Relaxed structures from a DFT study of CH2CHCCH2O adsorbed on Ru(10-11)

They can include metastable forms and reference structures, such as a clean host or a free molecule. Learned potentials proposed many of the starting structures, and made any amorphous part.

A slab (C4H5ORu56), relaxed in rev-vdW-DF2 with the first 28 atoms held:
66
Lattice="9.7555 0 0 -4.8777 9.4871 0 0 0 22.5" pbc="T T F"
Ru 3.493 0 6
Ru 8.371 1.355 6
Ru 3.493 2.711 6
Ru -1.385 4.066 6
Ru 3.493 5.421 6
Ru -1.385 6.777 6
Ru 3.493 8.132 6
Ru 0.866 0 6.343
Ru 5.743 1.355 6.343
Ru 0.866 2.711 6.343
Ru 5.744 4.066 6.343
Ru 0.866 5.421 6.343
Ru 5.744 6.777 6.343
Ru 0.866 8.132 6.343
Ru 7.241 0 8.058
Ru 2.363 1.355 8.058
Ru 7.241 2.711 8.058
Ru 2.363 4.066 8.058
Ru -2.515 5.421 8.058
Ru 2.363 6.777 8.058
Ru -2.515 8.132 8.058
Ru 4.614 0 8.401
Ru -0.264 1.355 8.401
Ru 4.614 2.711 8.401
Ru -0.264 4.066 8.401
Ru 4.614 5.421 8.401
Ru -0.264 6.777 8.401
Ru 4.614 8.132 8.401
Ru 1.226 0.011 10.148
Ru 1.199 2.726 10.101
Ru 1.22 5.433 10.103
Ru 1.223 8.132 10.126
Ru 6.099 1.36 10.16
Ru 6.098 4.062 10.151
Ru 6.102 6.797 10.162
Ru 8.348 -0.001 10.495
Ru 3.462 1.375 10.498
Ru 8.345 2.714 10.477
Ru 3.466 4.069 10.509
Ru -1.415 5.425 10.473
Ru 3.478 6.784 10.489
Ru -1.409 8.138 10.479
Ru 0.165 1.381 12.131
Ru 0.136 4.068 12.135
Ru 0.191 6.766 12.13
Ru 0.169 9.47 12.136
Ru 5.011 2.708 12.201
Ru 5.025 5.436 12.169
Ru 5.022 8.14 12.196
Ru 7.251 1.377 12.421
Ru 7.266 4.072 12.425
Ru -2.468 6.784 12.435
Ru -2.515 9.473 12.416
Ru 2.335 2.703 12.521
Ru 2.322 5.409 12.532
Ru 2.334 8.164 12.526
C 3.956 5.556 13.91
O 3.869 8.001 13.918
H 4.882 2.949 14.093
C 3.72 3.027 14.116
C 3.291 4.397 14.415
C 3.96 6.82 14.729
H 3.396 2.259 14.833
H 2.602 4.517 15.265
H 4.906 6.895 15.301
H 3.116 6.838 15.447

A slab (C4H5ORu56), relaxed in rev-vdW-DF2 with the first 28 atoms held:
66
Lattice="9.7555 0 0 -4.8777 9.4871 0 0 0 22.5" pbc="T T F"
Ru 3.493 0 6
Ru 8.371 1.355 6
Ru 3.493 2.711 6
Ru -1.385 4.066 6
Ru 3.493 5.421 6
Ru -1.385 6.777 6
Ru 3.493 8.132 6
Ru 0.866 0 6.343
Ru 5.743 1.355 6.343
Ru 0.866 2.711 6.343
Ru 5.744 4.066 6.343
Ru 0.866 5.421 6.343
Ru 5.744 6.777 6.343
Ru 0.866 8.132 6.343
Ru 7.241 0 8.058
Ru 2.363 1.355 8.058
Ru 7.241 2.711 8.058
Ru 2.363 4.066 8.058
Ru -2.515 5.421 8.058
Ru 2.363 6.777 8.058
Ru -2.515 8.132 8.058
Ru 4.614 0 8.401
Ru -0.264 1.355 8.401
Ru 4.614 2.711 8.401
Ru -0.264 4.066 8.401
Ru 4.614 5.421 8.401
Ru -0.264 6.777 8.401
Ru 4.614 8.132 8.401
Ru 6.098 1.354 10.127
Ru 6.104 4.07 10.148
Ru 1.224 5.433 10.134
Ru 6.109 6.775 10.143
Ru 1.211 8.143 10.084
Ru 1.21 0.01 10.178
Ru 1.223 2.72 10.153
Ru 8.346 0.001 10.499
Ru 3.461 1.361 10.481
Ru 8.352 2.709 10.495
Ru 3.473 4.081 10.495
Ru -1.409 5.424 10.475
Ru 3.479 6.782 10.507
Ru -1.408 8.141 10.468
Ru 5.04 2.695 12.137
Ru 0.141 4.085 12.139
Ru 0.16 6.799 12.139
Ru 0.179 9.481 12.132
Ru 0.135 1.36 12.202
Ru 4.998 5.425 12.211
Ru 5.028 8.13 12.195
Ru 2.408 0.009 12.436
Ru 2.357 2.699 12.419
Ru 7.239 4.095 12.414
Ru -2.47 6.774 12.418
Ru 7.205 1.395 12.533
Ru 2.334 5.411 12.48
Ru 2.312 8.144 12.517
O 8.731 1.212 13.927
C 3.806 8.252 13.923
C 4.001 5.721 14.11
H 2.873 5.673 14.341
C 4.522 7.075 14.299
C 8.835 0.028 14.732
H 4.471 4.943 14.726
H 5.373 7.181 14.988
H 0.065 0.054 15.241
H 8.044 0.087 15.504

A slab (C4H5ORu56), relaxed in rev-vdW-DF2 with the first 28 atoms held:
66
Lattice="9.7555 0 0 -4.8777 9.4871 0 0 0 22.5" pbc="T T F"
Ru 3.493 0 6
Ru 8.371 1.355 6
Ru 3.493 2.711 6
Ru -1.385 4.066 6
Ru 3.493 5.421 6
Ru -1.385 6.777 6
Ru 3.493 8.132 6
Ru 0.866 0 6.343
Ru 5.743 1.355 6.343
Ru 0.866 2.711 6.343
Ru 5.744 4.066 6.343
Ru 0.866 5.421 6.343
Ru 5.744 6.777 6.343
Ru 0.866 8.132 6.343
Ru 7.241 0 8.058
Ru 2.363 1.355 8.058
Ru 7.241 2.711 8.058
Ru 2.363 4.066 8.058
Ru -2.515 5.421 8.058
Ru 2.363 6.777 8.058
Ru -2.515 8.132 8.058
Ru 4.614 0 8.401
Ru -0.264 1.355 8.401
Ru 4.614 2.711 8.401
Ru -0.264 4.066 8.401
Ru 4.614 5.421 8.401
Ru -0.264 6.777 8.401
Ru 4.614 8.132 8.401
Ru 6.106 1.365 10.136
Ru 6.115 6.794 10.143
Ru 1.209 8.138 10.147
Ru 1.218 0.007 10.15
Ru 1.231 2.715 10.162
Ru 6.117 4.066 10.158
Ru 1.245 5.428 10.151
Ru 8.353 0.003 10.491
Ru 3.475 1.375 10.51
Ru 8.351 2.707 10.463
Ru 3.495 4.062 10.482
Ru -1.399 5.449 10.453
Ru 3.475 6.772 10.493
Ru -1.406 8.146 10.5
Ru 5.019 0.009 12.148
Ru 0.125 1.359 12.135
Ru 0.113 4.071 12.106
Ru 4.976 5.399 12.132
Ru 0.143 6.788 12.128
Ru 5.01 8.139 12.148
Ru 5.008 2.74 12.205
Ru 2.342 0.012 12.425
Ru 7.228 1.337 12.417
Ru 2.344 8.132 12.418
Ru 2.34 2.652 12.502
Ru 7.319 4.052 12.506
Ru 2.329 5.491 12.499
Ru -2.51 6.801 12.465
C 5.041 4.306 13.853
O 2.614 4.068 13.99
C -2.432 5.317 14.301
C 6.369 4.236 14.445
H -2.905 6.358 14.36
C 3.839 4.102 14.732
H -1.51 5.265 14.886
H 6.59 3.445 15.176
H 3.914 3.165 15.321
H 3.761 4.947 15.446

A slab (C4H5ORu56), relaxed in rev-vdW-DF2 with the first 28 atoms held:
66
Lattice="9.7555 0 0 -4.8777 9.4871 0 0 0 22.5" pbc="T T F"
Ru 3.493 0 6
Ru 8.371 1.355 6
Ru 3.493 2.711 6
Ru -1.385 4.066 6
Ru 3.493 5.421 6
Ru -1.385 6.777 6
Ru 3.493 8.132 6
Ru 0.866 0 6.343
Ru 5.743 1.355 6.343
Ru 0.866 2.711 6.343
Ru 5.744 4.066 6.343
Ru 0.866 5.421 6.343
Ru 5.744 6.777 6.343
Ru 0.866 8.132 6.343
Ru 7.241 0 8.058
Ru 2.363 1.355 8.058
Ru 7.241 2.711 8.058
Ru 2.363 4.066 8.058
Ru -2.515 5.421 8.058
Ru 2.363 6.777 8.058
Ru -2.515 8.132 8.058
Ru 4.614 0 8.401
Ru -0.264 1.355 8.401
Ru 4.614 2.711 8.401
Ru -0.264 4.066 8.401
Ru 4.614 5.421 8.401
Ru -0.264 6.777 8.401
Ru 4.614 8.132 8.401
Ru 1.225 0.011 10.142
Ru 1.221 2.719 10.14
Ru 6.105 4.074 10.146
Ru 1.231 5.429 10.137
Ru 6.091 6.779 10.149
Ru 6.104 1.36 10.168
Ru 1.213 8.143 10.151
Ru 8.369 0.02 10.493
Ru 3.476 1.376 10.489
Ru 8.335 2.72 10.482
Ru 3.488 4.054 10.499
Ru -1.375 5.418 10.484
Ru 3.472 6.792 10.487
Ru -1.408 8.132 10.478
Ru 5.017 5.442 12.145
Ru 0.13 6.774 12.139
Ru 5.003 8.146 12.143
Ru 0.118 9.464 12.139
Ru 0.122 1.343 12.169
Ru 4.968 2.706 12.186
Ru 0.133 4.1 12.165
Ru 2.354 2.71 12.435
Ru 2.368 5.459 12.416
Ru -2.537 6.785 12.422
Ru 2.335 8.127 12.423
Ru -2.514 9.465 12.411
Ru 7.241 1.327 12.513
Ru 7.242 4.141 12.492
O 0.268 2.732 13.761
C 7.617 2.809 14.027
C 5.121 2.551 14.32
C 6.5 2.058 14.5
H 4.355 1.892 14.749
C -0.812 2.753 14.727
H 4.978 3.591 14.655
H 6.674 1.264 15.245
H -0.723 1.846 15.355
H -0.66 3.645 15.362

A slab (C4H5ORu56), relaxed in rev-vdW-DF2 with the first 28 atoms held:
66
Lattice="9.7555 0 0 -4.8777 9.4871 0 0 0 22.5" pbc="T T F"
Ru 3.493 0 6
Ru 8.371 1.355 6
Ru 3.493 2.711 6
Ru -1.385 4.066 6
Ru 3.493 5.421 6
Ru -1.385 6.777 6
Ru 3.493 8.132 6
Ru 0.866 0 6.343
Ru 5.743 1.355 6.343
Ru 0.866 2.711 6.343
Ru 5.744 4.066 6.343
Ru 0.866 5.421 6.343
Ru 5.744 6.777 6.343
Ru 0.866 8.132 6.343
Ru 7.241 0 8.058
Ru 2.363 1.355 8.058
Ru 7.241 2.711 8.058
Ru 2.363 4.066 8.058
Ru -2.515 5.421 8.058
Ru 2.363 6.777 8.058
Ru -2.515 8.132 8.058
Ru 4.614 0 8.401
Ru -0.264 1.355 8.401
Ru 4.614 2.711 8.401
Ru -0.264 4.066 8.401
Ru 4.614 5.421 8.401
Ru -0.264 6.777 8.401
Ru 4.614 8.132 8.401
Ru 1.23 0.007 10.145
Ru 1.233 2.717 10.14
Ru 6.117 1.349 10.151
Ru 6.121 4.092 10.157
Ru 1.206 5.433 10.157
Ru 6.103 6.783 10.152
Ru 1.222 8.15 10.155
Ru 8.361 0.006 10.467
Ru 3.488 1.337 10.495
Ru 8.348 2.724 10.467
Ru 3.476 4.071 10.478
Ru -1.402 5.43 10.497
Ru 3.469 6.783 10.487
Ru -1.393 8.143 10.497
Ru 0.122 1.364 12.11
Ru 4.969 2.713 12.102
Ru 0.134 4.081 12.137
Ru 5.016 5.431 12.148
Ru 5.023 8.14 12.139
Ru 0.139 6.782 12.153
Ru 5.032 0.042 12.264
Ru 2.336 2.737 12.444
Ru 2.351 5.43 12.423
Ru -2.537 6.768 12.428
Ru 2.367 8.123 12.421
Ru 7.335 1.356 12.458
Ru 7.241 4.076 12.509
Ru -2.539 9.463 12.49
C 5.167 1.66 13.83
O 7.38 2.633 14.101
C 2.717 1.225 14.187
C 4.115 0.787 14.285
H 2.59 2.358 14.353
C 6.224 2.147 14.802
H 2.01 0.751 14.886
H 4.346 0.043 15.062
H 5.792 2.965 15.411
H 6.558 1.343 15.488
